Relaxed crystal structures

Ca3Pt2Ge3 (Cmcm), relaxed in r2SCAN:
{"group": "Cmcm", "cell": {"a": 4.36, "b": 10.635, "c": 14.523}, "sites": [["Ca", "4c", 0, 0.1328, 0.25], ["Ca", "8f", 0, 0.4146, 0.1117], ["Pt", "8f", 0, 0.2972, 0.6002], ["Ge", "4c", 0, 0.8326, 0.25], ["Ge", "8f", 0, 0.1254, 0.0354]]}

Ca3Pt2Al3 (Cmcm), relaxed in r2SCAN:
{"group": "Cmcm", "cell": {"a": 4.217, "b": 11.011, "c": 15.603}, "sites": [["Ca", "4c", 0, 0.1398, 0.25], ["Ca", "8f", 0, 0.4433, 0.1083], ["Pt", "8f", 0, 0.276, 0.6109], ["Al", "4c", 0, 0.8426, 0.25], ["Al", "8f", 0, 0.1685, 0.0347]]}

Ca2Pt2Pb (Fdd2), relaxed in r2SCAN:
{"group": "Fdd2", "cell": {"a": 9.993, "b": 16.545, "c": 5.662}, "sites": [["Ca", "16b", 0.0813, 0.2022, 0], ["Pt", "16b", 0.0771, 0.1231, 0.5244], ["Pb", "8a", 0, 0, 0.2288]]}

Ca2Pt2Pb (C2/c), relaxed in r2SCAN:
{"group": "C2/c", "cell": {"a": 10.099, "b": 5.656, "c": 8.354, "beta": 104.05}, "sites": [["Ca", "8f", 0.1501, 0.1546, 0.1501], ["Pt", "8f", 0.1367, 0.3644, 0.4949], ["Pb", "4e", 0, 0.6694, 0.25]]}

Ca3Pt2Ge3 (Cmcm), relaxed in PBEsol:
{"group": "Cmcm", "cell": {"a": 4.347, "b": 10.533, "c": 14.382}, "sites": [["Ca", "4c", 0, 0.1334, 0.25], ["Ca", "8f", 0, 0.4156, 0.1119], ["Pt", "8f", 0, 0.296, 0.6], ["Ge", "4c", 0, 0.8341, 0.25], ["Ge", "8f", 0, 0.1249, 0.035]]}
